Relaxed crystal structures

Li2MgTl (Fm-3m), relaxed in PBE:
{"group": "Fm-3m", "cell": {"a": 6.778}, "sites": [["Li", "8c", 0.25, 0.25, 0.25], ["Mg", "4a", 0, 0, 0], ["Tl", "4b", 0.5, 0.5, 0.5]]}

Li2AuTl (Fm-3m), relaxed in PBE:
{"group": "Fm-3m", "cell": {"a": 6.568}, "sites": [["Li", "8c", 0.25, 0.25, 0.25], ["Au", "4a", 0, 0, 0], ["Tl", "4b", 0.5, 0.5, 0.5]]}

KTl2Bi (Fm-3m), relaxed in PBE:
{"group": "Fm-3m", "cell": {"a": 8.176}, "sites": [["Tl", "8c", 0.25, 0.25, 0.25], ["Bi", "4a", 0, 0, 0], ["K", "4b", 0.5, 0.5, 0.5]]}

CsTl2Bi (Fm-3m), relaxed in PBE:
{"group": "Fm-3m", "cell": {"a": 8.466}, "sites": [["Tl", "8c", 0.25, 0.25, 0.25], ["Bi", "4a", 0, 0, 0], ["Cs", "4b", 0.5, 0.5, 0.5]]}

Cs2TlBi (Fm-3m), relaxed in PBE:
{"group": "Fm-3m", "cell": {"a": 9.186}, "sites": [["Cs", "8c", 0.25, 0.25, 0.25], ["Bi", "4a", 0, 0, 0], ["Tl", "4b", 0.5, 0.5, 0.5]]}

LiCa2Tl (Fm-3m), relaxed in PBE:
{"group": "Fm-3m", "cell": {"a": 7.734}, "sites": [["Ca", "8c", 0.25, 0.25, 0.25], ["Li", "4a", 0, 0, 0], ["Tl", "4b", 0.5, 0.5, 0.5]]}

LiPd2Tl (Fm-3m), relaxed in PBE:
{"group": "Fm-3m", "cell": {"a": 6.447}, "sites": [["Pd", "8c", 0.25, 0.25, 0.25], ["Li", "4a", 0, 0, 0], ["Tl", "4b", 0.5, 0.5, 0.5]]}

KAu2Tl (Fm-3m), relaxed in PBE:
{"group": "Fm-3m", "cell": {"a": 7.631}, "sites": [["Au", "8c", 0.25, 0.25, 0.25], ["K", "4a", 0, 0, 0], ["Tl", "4b", 0.5, 0.5, 0.5]]}
